Relaxed structures from a DFT study of Ni(dmap)2 adsorbed on Al/Ni-terminated NiAl(110)

They can include metastable forms and reference structures, such as a clean host or a free molecule. Learned potentials proposed many of the starting structures, and made any amorphous part.

A slab (Al56C10H24N2Ni57O2), relaxed in rev-vdW-DF2 with the first 56 atoms held:
151
Lattice="14.112 0 0 -4.704 11.6418 0 0 0 27.5" pbc="T T F"
Ni 0 0 6
Ni 7.056 0 6
Al 4.704 0.832 6
Al 11.76 0.832 6
Ni 2.352 1.663 6
Ni 9.408 1.663 6
Al 0 2.495 6
Al 7.056 2.495 6
Ni 4.704 3.326 6
Ni 11.76 3.326 6
Al 2.352 4.158 6
Al 9.408 4.158 6
Ni 0 4.989 6
Ni 7.056 4.989 6
Al -2.352 5.821 6
Al 4.704 5.821 6
Ni 2.352 6.652 6
Ni 9.408 6.652 6
Al 0 7.484 6
Al 7.056 7.484 6
Ni -2.352 8.316 6
Ni 4.704 8.316 6
Al 2.352 9.147 6
Al 9.408 9.147 6
Ni 0 9.979 6
Ni 7.056 9.979 6
Al -2.352 10.81 6
Al 4.704 10.81 6
Ni 3.528 0 8.037
Ni 10.584 0 8.037
Al 1.176 0.832 8.037
Al 8.232 0.832 8.037
Ni 5.88 1.663 8.037
Ni 12.936 1.663 8.037
Al 3.528 2.495 8.037
Al 10.584 2.495 8.037
Ni 1.176 3.326 8.037
Ni 8.232 3.326 8.037
Al -1.176 4.158 8.037
Al 5.88 4.158 8.037
Ni 3.528 4.989 8.037
Ni 10.584 4.989 8.037
Al 1.176 5.821 8.037
Al 8.232 5.821 8.037
Ni -1.176 6.652 8.037
Ni 5.88 6.652 8.037
Al 3.528 7.484 8.037
Al 10.584 7.484 8.037
Ni 1.176 8.316 8.037
Ni 8.232 8.316 8.037
Al -1.176 9.147 8.037
Al 5.88 9.147 8.037
Ni -3.528 9.979 8.037
Ni 3.528 9.979 8.037
Al 1.176 10.81 8.037
Al 8.232 10.81 8.037
Ni 7.055 -0.001 10.045
Ni 2.354 1.668 10.031
Ni 9.409 1.667 10.043
Ni 4.703 3.327 10.043
Ni 11.771 3.331 10.045
Ni 7.052 4.986 10.038
Ni 9.412 6.647 10.035
Ni 2.351 6.654 10.039
Ni -2.346 8.317 10.031
Ni 4.706 8.319 10.046
Ni -0.001 9.974 10.045
Ni 7.056 9.98 10.044
Ni 9.404 11.637 10.03
Al 4.704 0.83 10.075
Al 11.758 0.836 10.071
Al -0.006 2.499 10.07
Al 7.056 2.494 10.076
Al 2.349 4.162 10.07
Al 9.414 4.156 10.077
Ni -0.013 4.976 10.056
Al -2.345 5.814 10.068
Al 4.703 5.823 10.076
Al -0.002 7.475 10.079
Al 7.055 7.485 10.073
Al 2.352 9.147 10.077
Al 9.408 9.146 10.071
Al -2.35 10.81 10.072
Al 4.704 10.814 10.077
Ni 10.591 0.01 12.001
Ni 5.877 1.662 12.001
Ni 12.938 1.693 11.988
Ni 1.143 3.333 11.987
Ni 8.23 3.331 11.999
Ni 3.522 4.987 11.998
Ni 10.631 4.996 12.002
Ni -1.196 6.605 12.005
Ni 5.877 6.657 12
Ni 1.17 8.315 12.001
Ni 8.232 8.318 12
Ni -3.526 9.98 11.998
Ni 3.529 9.982 12.001
Ni -1.177 11.638 12.001
Al 1.177 0.828 12.146
Al 10.585 7.494 12.147
Al 8.235 0.836 12.199
Al 3.519 2.495 12.18
Al 10.586 2.509 12.181
Al 5.877 4.159 12.195
Al 1.169 5.825 12.169
Al 8.231 5.821 12.153
Al 3.523 7.484 12.197
Al -1.178 9.132 12.186
Al 5.88 9.153 12.197
Al 1.177 10.809 12.196
Al 8.235 10.821 12.179
Al -1.205 4.16 12.765
H 0.918 3.274 14.192
H 10.308 5.514 14.392
H -0.499 1.472 14.566
O -0.963 4.051 14.656
H -1.665 6.559 14.746
H 11.415 1.189 15.025
C 0.252 3.386 15.084
C 10.041 5.696 15.444
C -0.175 1.989 15.487
H 9.565 6.692 15.525
H 1.303 5.177 15.65
H 9.338 4.918 15.76
C -1.905 6.702 15.808
H 0.643 1.402 15.939
H -2.374 7.694 15.939
C 11.744 1.038 16.062
C 1.004 4.22 16.106
H 12.174 0.023 16.153
Ni 11.989 3.848 16.21
N 11.275 5.647 16.262
N 12.764 2.057 16.414
H 1.918 3.696 16.427
H -0.979 6.652 16.395
H 10.892 1.15 16.743
H 0.385 4.439 16.991
O 10.97 3.502 17.676
C 10.946 5.852 17.706
C 13.208 1.825 17.812
H 9.203 4.588 17.833
H 10.346 6.776 17.823
H 13.608 0.8 17.898
H -0.118 2.541 18.075
C 10.253 4.597 18.201
H -2.211 5.974 18.243
H 12.353 1.963 18.481
C 10.216 4.52 19.723
H 9.753 3.574 20.034
H 11.238 4.557 20.131
H 9.629 5.348 20.151

A slab (Al56C10H24N2Ni57O2), relaxed in rev-vdW-DF2 with the first 56 atoms held:
151
Lattice="14.112 0 0 -4.704 11.6418 0 0 0 27.5" pbc="T T F"
Ni 0 0 6
Ni 7.056 0 6
Al 4.704 0.832 6
Al 11.76 0.832 6
Ni 2.352 1.663 6
Ni 9.408 1.663 6
Al 0 2.495 6
Al 7.056 2.495 6
Ni 4.704 3.326 6
Ni 11.76 3.326 6
Al 2.352 4.158 6
Al 9.408 4.158 6
Ni 0 4.989 6
Ni 7.056 4.989 6
Al -2.352 5.821 6
Al 4.704 5.821 6
Ni 2.352 6.652 6
Ni 9.408 6.652 6
Al 0 7.484 6
Al 7.056 7.484 6
Ni -2.352 8.316 6
Ni 4.704 8.316 6
Al 2.352 9.147 6
Al 9.408 9.147 6
Ni 0 9.979 6
Ni 7.056 9.979 6
Al -2.352 10.81 6
Al 4.704 10.81 6
Ni 3.528 0 8.037
Ni 10.584 0 8.037
Al 1.176 0.832 8.037
Al 8.232 0.832 8.037
Ni 5.88 1.663 8.037
Ni 12.936 1.663 8.037
Al 3.528 2.495 8.037
Al 10.584 2.495 8.037
Ni 1.176 3.326 8.037
Ni 8.232 3.326 8.037
Al -1.176 4.158 8.037
Al 5.88 4.158 8.037
Ni 3.528 4.989 8.037
Ni 10.584 4.989 8.037
Al 1.176 5.821 8.037
Al 8.232 5.821 8.037
Ni -1.176 6.652 8.037
Ni 5.88 6.652 8.037
Al 3.528 7.484 8.037
Al 10.584 7.484 8.037
Ni 1.176 8.316 8.037
Ni 8.232 8.316 8.037
Al -1.176 9.147 8.037
Al 5.88 9.147 8.037
Ni -3.528 9.979 8.037
Ni 3.528 9.979 8.037
Al 1.176 10.81 8.037
Al 8.232 10.81 8.037
Ni 14.109 0.001 10.044
Ni 2.35 1.661 10.042
Ni 4.702 3.319 10.029
Ni 11.758 3.326 10.043
Ni 0 4.992 10.046
Ni 7.064 4.993 10.028
Ni 9.407 6.649 10.047
Ni 2.349 6.654 10.04
Ni -2.354 8.315 10.044
Ni 4.704 8.316 10.028
Ni 0.001 9.984 10.045
Ni 7.059 9.984 10.032
Ni 7.067 0.006 10.052
Al 4.708 0.829 10.075
Al 11.755 0.835 10.075
Ni 9.397 1.653 10.053
Al -0.002 2.496 10.078
Al 7.061 2.486 10.069
Al 2.349 4.158 10.073
Al 9.408 4.151 10.076
Al -2.352 5.82 10.077
Al 4.703 5.822 10.068
Al -0.002 7.487 10.075
Al 7.059 7.486 10.071
Al 9.408 9.147 10.076
Al 2.35 9.154 10.069
Al -2.353 10.81 10.077
Al 4.701 10.818 10.069
Ni 3.527 0.006 12.002
Ni 10.544 0.008 11.997
Ni 5.915 1.665 12
Ni 12.93 1.662 12.002
Ni 1.176 3.331 12.002
Ni 8.219 3.283 11.995
Ni 3.524 4.993 11.996
Ni 10.578 4.987 12.001
Ni -1.175 6.656 12.001
Ni 5.884 6.656 11.995
Ni 1.183 8.325 11.995
Ni 8.233 8.312 12.001
Ni -3.532 9.979 12.003
Ni 3.535 10.009 11.984
Al 5.875 4.171 12.117
Al 1.172 0.834 12.194
Al 3.534 2.498 12.167
Al 10.573 2.494 12.18
Al -1.18 4.158 12.197
Al 1.175 5.828 12.196
Al 8.229 5.804 12.191
Al 3.534 7.491 12.16
Al 10.585 7.484 12.198
Al 5.884 9.149 12.15
Al -1.174 9.151 12.197
Al 1.177 10.825 12.198
Al 8.218 10.812 12.186
Al 8.199 0.829 12.759
H 6.333 2.892 14.346
H 10.276 0.034 14.384
H 4.299 9.777 14.501
H 2.185 9.031 14.65
O 8.329 0.714 14.662
H 4.481 1.574 14.967
C 9.512 0.072 15.196
H -1.508 11.167 15.195
C 6.546 3.116 15.398
H 7.629 3.261 15.502
C 4.419 10.271 15.481
H 6.01 4.037 15.696
C 2.345 8.986 15.735
Ni 6.872 0.233 15.845
H 10.413 1.877 15.944
C 4.649 1.724 16.046
H 2.914 8.07 15.978
H 5.193 9.723 16.049
N 6.11 1.978 16.219
H 1.375 8.981 16.245
N 3.1 10.183 16.175
H 2.184 0.463 16.333
C 10.092 0.899 16.332
C -1.652 11.429 16.255
H 4.064 2.603 16.381
O 0.715 11.213 16.715
C 4.31 0.446 16.808
H 10.972 0.397 16.765
H -1.876 10.51 16.815
H 9.355 1.074 17.131
C 6.433 2.276 17.639
C 3.28 10.101 17.649
H 7.509 2.472 17.724
H 4.13 0.7 17.879
H 3.809 9.164 17.899
H 5.88 3.179 17.958
H 3.873 10.95 18.007
H 2.292 10.115 18.121
H 6.163 1.43 18.278

A slab (Al56C10H24N2Ni57O2), relaxed in rev-vdW-DF2 with the first 56 atoms held:
151
Lattice="14.112 0 0 -4.704 11.6418 0 0 0 27.5" pbc="T T F"
Ni 0 0 6
Ni 7.056 0 6
Al 4.704 0.832 6
Al 11.76 0.832 6
Ni 2.352 1.663 6
Ni 9.408 1.663 6
Al 0 2.495 6
Al 7.056 2.495 6
Ni 4.704 3.326 6
Ni 11.76 3.326 6
Al 2.352 4.158 6
Al 9.408 4.158 6
Ni 0 4.989 6
Ni 7.056 4.989 6
Al -2.352 5.821 6
Al 4.704 5.821 6
Ni 2.352 6.652 6
Ni 9.408 6.652 6
Al 0 7.484 6
Al 7.056 7.484 6
Ni -2.352 8.316 6
Ni 4.704 8.316 6
Al 2.352 9.147 6
Al 9.408 9.147 6
Ni 0 9.979 6
Ni 7.056 9.979 6
Al -2.352 10.81 6
Al 4.704 10.81 6
Ni 3.528 0 8.037
Ni 10.584 0 8.037
Al 1.176 0.832 8.037
Al 8.232 0.832 8.037
Ni 5.88 1.663 8.037
Ni 12.936 1.663 8.037
Al 3.528 2.495 8.037
Al 10.584 2.495 8.037
Ni 1.176 3.326 8.037
Ni 8.232 3.326 8.037
Al -1.176 4.158 8.037
Al 5.88 4.158 8.037
Ni 3.528 4.989 8.037
Ni 10.584 4.989 8.037
Al 1.176 5.821 8.037
Al 8.232 5.821 8.037
Ni -1.176 6.652 8.037
Ni 5.88 6.652 8.037
Al 3.528 7.484 8.037
Al 10.584 7.484 8.037
Ni 1.176 8.316 8.037
Ni 8.232 8.316 8.037
Al -1.176 9.147 8.037
Al 5.88 9.147 8.037
Ni -3.528 9.979 8.037
Ni 3.528 9.979 8.037
Al 1.176 10.81 8.037
Al 8.232 10.81 8.037
Ni 0.001 0.009 10.04
Ni 7.053 -0.001 10.045
Ni 2.35 1.662 10.04
Ni 9.405 1.663 10.035
Ni 4.7 3.326 10.045
Ni 11.772 3.337 10.038
Ni -0.02 4.978 10.048
Ni 7.06 4.989 10.046
Ni 2.359 6.653 10.03
Ni 9.405 6.653 10.035
Ni -2.352 8.316 10.037
Ni 4.706 8.316 10.046
Ni -0.001 9.978 10.042
Ni 7.053 9.979 10.037
Al 4.702 0.832 10.076
Al 11.763 0.839 10.076
Al -0.001 2.503 10.071
Al 7.054 2.495 10.077
Al 2.344 4.154 10.078
Al 9.413 4.159 10.074
Al 4.708 5.82 10.076
Al 11.758 5.814 10.07
Al 0.001 7.481 10.067
Al 7.056 7.484 10.076
Al 2.353 9.147 10.075
Al 9.408 9.149 10.073
Al -2.353 10.81 10.076
Al 4.701 10.81 10.072
Ni 5.876 1.66 12.002
Ni 12.957 1.719 12.005
Ni 1.127 3.323 12.012
Ni 8.234 3.328 11.998
Ni 3.531 4.985 11.998
Ni 10.626 4.984 11.999
Ni -1.186 6.617 11.983
Ni 5.886 6.652 12.003
Ni 1.172 8.311 11.995
Ni 8.233 8.313 11.999
Ni -3.527 9.98 12.003
Ni 3.528 9.978 12.001
Ni -1.178 11.64 12.002
Ni 5.878 11.639 11.99
Al 10.589 2.501 12.136
Al 1.18 5.812 12.117
Al 1.176 0.836 12.197
Al 8.234 0.834 12.195
Al 3.513 2.496 12.188
Al 5.881 4.156 12.197
Al 8.251 5.816 12.192
Al 3.527 7.48 12.193
Al 10.581 7.48 12.178
Al -1.177 9.137 12.181
Al 5.881 9.148 12.196
Al 1.175 10.807 12.196
Al 8.233 10.815 12.151
Al -1.173 4.14 12.785
H -1.297 6.448 14.196
H 12.572 1.335 14.375
O -1.202 4.419 14.673
H 0.931 6.063 14.723
H 10.813 2.945 14.891
H 1.995 4.057 15.057
C -1.157 5.803 15.098
C 12.549 0.973 15.414
H 11.82 0.143 15.476
H 10.86 5.935 15.567
C 0.256 6.04 15.594
H 13.55 0.615 15.682
C 10.791 2.55 15.914
H 10.074 1.711 15.964
C 2.028 4.408 16.097
C -2.287 6.12 16.063
H 0.362 7.008 16.111
H 2.782 5.213 16.18
N 12.14 2.084 16.302
Ni -0.611 3.466 16.268
H -2.248 7.181 16.357
N 0.689 4.917 16.49
H 10.47 3.35 16.592
H 2.289 3.575 16.761
H 11.876 5.495 16.97
H -0.089 0.61 17.739
C 12.119 1.623 17.727
O 0.097 2.684 17.748
H 11.542 0.682 17.803
C 0.739 5.387 17.897
H 1.505 6.176 17.989
C -0.555 1.515 18.19
H -0.238 5.797 18.181
H 11.613 2.405 18.315
H 0.976 4.538 18.545
C -0.441 1.395 19.705
H 0.618 1.378 19.996
H 13.198 0.469 20.069
H 13.192 2.258 20.192

A slab (Al56C10H24N2Ni57O2), relaxed in rev-vdW-DF2 with the first 56 atoms held:
151
Lattice="14.112 0 0 -4.704 11.6418 0 0 0 27.5" pbc="T T F"
Ni 0 0 6
Ni 7.056 0 6
Al 4.704 0.832 6
Al 11.76 0.832 6
Ni 2.352 1.663 6
Ni 9.408 1.663 6
Al 0 2.495 6
Al 7.056 2.495 6
Ni 4.704 3.326 6
Ni 11.76 3.326 6
Al 2.352 4.158 6
Al 9.408 4.158 6
Ni 0 4.989 6
Ni 7.056 4.989 6
Al -2.352 5.821 6
Al 4.704 5.821 6
Ni 2.352 6.652 6
Ni 9.408 6.652 6
Al 0 7.484 6
Al 7.056 7.484 6
Ni -2.352 8.316 6
Ni 4.704 8.316 6
Al 2.352 9.147 6
Al 9.408 9.147 6
Ni 0 9.979 6
Ni 7.056 9.979 6
Al -2.352 10.81 6
Al 4.704 10.81 6
Ni 3.528 0 8.037
Ni 10.584 0 8.037
Al 1.176 0.832 8.037
Al 8.232 0.832 8.037
Ni 5.88 1.663 8.037
Ni 12.936 1.663 8.037
Al 3.528 2.495 8.037
Al 10.584 2.495 8.037
Ni 1.176 3.326 8.037
Ni 8.232 3.326 8.037
Al -1.176 4.158 8.037
Al 5.88 4.158 8.037
Ni 3.528 4.989 8.037
Ni 10.584 4.989 8.037
Al 1.176 5.821 8.037
Al 8.232 5.821 8.037
Ni -1.176 6.652 8.037
Ni 5.88 6.652 8.037
Al 3.528 7.484 8.037
Al 10.584 7.484 8.037
Ni 1.176 8.316 8.037
Ni 8.232 8.316 8.037
Al -1.176 9.147 8.037
Al 5.88 9.147 8.037
Ni -3.528 9.979 8.037
Ni 3.528 9.979 8.037
Al 1.176 10.81 8.037
Al 8.232 10.81 8.037
Ni 7.055 -0.001 10.042
Ni 2.358 1.663 10.031
Ni 9.409 1.666 10.046
Ni 4.704 3.323 10.045
Ni 11.758 3.327 10.041
Ni -0.001 4.987 10.03
Ni 7.055 4.988 10.045
Ni 2.355 6.657 10.033
Ni 9.409 6.657 10.043
Ni -2.34 8.322 10.049
Ni 4.703 8.317 10.043
Ni 7.056 9.976 10.043
Ni 9.405 11.635 10.028
Al 4.705 0.824 10.074
Al 11.758 0.832 10.074
Al -0.002 2.495 10.069
Al 7.056 2.493 10.078
Al 2.354 4.158 10.072
Al 9.406 4.161 10.075
Al -2.354 5.826 10.069
Al 4.705 5.82 10.076
Al -0.002 7.49 10.069
Al 7.056 7.483 10.076
Al 9.416 9.146 10.079
Al 2.349 9.15 10.073
Ni -0.012 9.967 10.054
Al -2.349 10.8 10.069
Al 4.704 10.811 10.078
Ni 10.586 0.004 12.003
Ni 5.872 1.658 12.001
Ni 12.93 1.666 11.998
Ni 1.178 3.326 11.996
Ni 8.234 3.329 12.002
Ni 3.53 4.986 12
Ni 10.59 5.001 11.996
Ni -1.17 6.682 11.984
Ni 5.878 6.652 12.002
Ni 1.147 8.317 11.991
Ni 8.23 8.32 12.001
Ni -3.481 9.982 12.011
Ni 3.523 9.976 12.001
Ni -1.191 11.601 11.991
Al 1.163 0.838 12.126
Al 8.229 0.831 12.197
Al 3.526 2.481 12.183
Al 10.583 2.502 12.198
Al -1.172 4.165 12.168
Al 5.882 4.156 12.196
Al 1.179 5.818 12.152
Al 8.235 5.825 12.198
Al 3.519 7.484 12.186
Al 10.588 7.504 12.181
Al 5.876 9.149 12.194
Al 1.169 10.807 12.18
Al 8.243 10.812 12.17
Al -1.185 9.149 12.755
H 0.844 8.113 14.361
H -2.451 11.53 14.368
H -0.691 6.412 14.501
H 11.238 5.979 14.668
O -0.982 9.061 14.651
H 9.557 10.528 14.936
H 8.021 8.646 15.12
C 0.102 8.26 15.179
C 2.43 0.082 15.433
C -0.492 6.89 15.477
H 3.515 0.065 15.604
H 2.024 1.075 15.699
C 11.374 5.938 15.757
Ni -2.459 8.826 15.867
H 1.264 9.916 15.907
H 11.783 4.947 16.026
H 0.197 6.237 16.043
C 9.715 10.654 16.02
N -1.804 7.006 16.184
C 7.85 8.958 16.162
H 7.078 9.746 16.171
N -2.921 10.673 16.234
H 10.41 6.102 16.253
C 0.805 8.998 16.306
H 9.267 11.618 16.334
H 7.469 8.094 16.725
H 1.605 8.375 16.735
O 10.13 8.424 16.772
C 9.153 9.451 16.78
H 0.109 9.285 17.109
C -1.625 6.901 17.656
C -2.596 10.917 17.665
H 8.951 9.753 17.833
H -1.506 10.924 17.785
H -1.248 5.893 17.907
H 1.711 0.262 17.966
H -0.904 7.648 18.005
H -2.595 7.071 18.137
H -3.029 10.132 18.292

A slab (Al56C10H24N2Ni57O2, net moment 1.2 μB), relaxed in rev-vdW-DF2 with the first 56 atoms held:
151
Lattice="14.112 0 0 -4.704 11.6418 0 0 0 27.5" pbc="T T F"
Ni 0 0 6
Ni 7.056 0 6
Al 4.704 0.832 6
Al 11.76 0.832 6
Ni 2.352 1.663 6
Ni 9.408 1.663 6
Al 0 2.495 6
Al 7.056 2.495 6
Ni 4.704 3.326 6
Ni 11.76 3.326 6
Al 2.352 4.158 6
Al 9.408 4.158 6
Ni 0 4.989 6
Ni 7.056 4.989 6
Al -2.352 5.821 6
Al 4.704 5.821 6
Ni 2.352 6.652 6
Ni 9.408 6.652 6
Al 0 7.484 6
Al 7.056 7.484 6
Ni -2.352 8.316 6
Ni 4.704 8.316 6
Al 2.352 9.147 6
Al 9.408 9.147 6
Ni 0 9.979 6
Ni 7.056 9.979 6
Al -2.352 10.81 6
Al 4.704 10.81 6
Ni 3.528 0 8.037
Ni 10.584 0 8.037
Al 1.176 0.832 8.037
Al 8.232 0.832 8.037
Ni 5.88 1.663 8.037
Ni 12.936 1.663 8.037
Al 3.528 2.495 8.037
Al 10.584 2.495 8.037
Ni 1.176 3.326 8.037
Ni 8.232 3.326 8.037
Al -1.176 4.158 8.037
Al 5.88 4.158 8.037
Ni 3.528 4.989 8.037
Ni 10.584 4.989 8.037
Al 1.176 5.821 8.037
Al 8.232 5.821 8.037
Ni -1.176 6.652 8.037
Ni 5.88 6.652 8.037
Al 3.528 7.484 8.037
Al 10.584 7.484 8.037
Ni 1.176 8.316 8.037
Ni 8.232 8.316 8.037
Al -1.176 9.147 8.037
Al 5.88 9.147 8.037
Ni -3.528 9.979 8.037
Ni 3.528 9.979 8.037
Al 1.176 10.81 8.037
Al 8.232 10.81 8.037
Ni 2.349 1.668 10.021
Ni 9.421 1.668 10.028
Al 7.069 2.5 10.049
Ni 4.71 3.332 10.027
Ni 11.761 3.324 10.046
Ni -0.003 4.98 10.033
Ni 7.055 4.989 10.044
Ni 2.359 6.643 10.023
Ni 9.396 6.644 10.027
Ni 4.713 8.315 10.033
Ni 7.056 9.978 10.045
Ni 9.402 11.639 10.027
Al 4.698 0.825 10.087
Al 11.764 0.832 10.072
Al -0.002 2.492 10.072
Al 2.352 4.159 10.072
Al 9.408 4.156 10.07
Al 4.706 5.823 10.076
Al 11.748 5.814 10.051
Al 0 7.48 10.066
Al 7.054 7.482 10.073
Ni -2.332 8.33 10.081
Al 2.356 9.146 10.064
Al 9.4 9.137 10.05
Al -2.345 10.813 10.086
Al 4.712 10.817 10.053
Ni 2.329 11.629 10.081
Ni 0.001 9.979 10.2
Ni 3.515 0.011 12.027
Ni 5.911 1.707 11.958
Ni 12.936 1.662 12.001
Ni 1.177 3.325 11.995
Ni 8.229 3.333 11.995
Ni 3.525 4.993 11.997
Ni 10.584 4.975 11.993
Ni -1.192 6.616 11.954
Ni 5.883 6.657 12.002
Ni 1.193 8.299 11.957
Ni 8.229 8.318 11.996
Ni -3.574 9.96 11.96
Ni 3.56 9.98 11.956
Ni 5.886 11.638 11.993
Al 8.263 0.847 12.13
Al 3.53 2.496 12.146
Al 10.559 7.457 12.129
Al 1.176 0.831 12.152
Al 10.583 2.49 12.197
Al -1.173 4.149 12.196
Al 5.877 4.171 12.185
Al 1.171 5.821 12.188
Al 8.234 5.822 12.197
Al 3.529 7.488 12.19
Al 5.882 9.145 12.199
Al 8.225 10.813 12.187
Al -1.195 9.117 12.401
Al 1.209 10.82 12.412
O -1.137 9.2 14.229
O 1.116 10.841 14.243
H 7.694 0.056 14.518
H -2.397 7.58 14.543
H 6.103 1.745 14.613
H -3.663 9.542 14.646
H 0.926 0.125 14.792
H 3.996 2.479 14.832
Ni -0.736 10.985 15.049
C -1.936 8.416 15.114
C 2.078 11.447 15.103
C 6.191 1.14 15.533
C -3.083 9.312 15.557
H -0.359 7.082 15.702
H 3.055 9.629 15.694
C 4.102 2.285 15.907
C -3.649 11.635 15.874
N 4.823 1.011 16.114
N -2.616 10.609 16.128
H 6.855 1.684 16.233
C -1.048 7.792 16.183
C 2.506 10.452 16.175
H 1.362 0.951 16.313
H 10.351 8.801 16.268
H 9.49 11.337 16.312
H 3.102 2.225 16.354
H 4.65 3.131 16.367
H -0.434 8.554 16.688
H 1.636 10.011 16.684
H -1.647 7.251 16.932
H 3.164 10.925 16.92
C 4.941 0.795 17.573
C -2.478 10.466 17.593
H -1.64 9.81 17.849
H 0.649 11.447 17.792
H 3.956 0.886 18.041
H 5.602 1.562 18.02
H -3.405 10.041 18.024
H -2.319 11.449 18.048
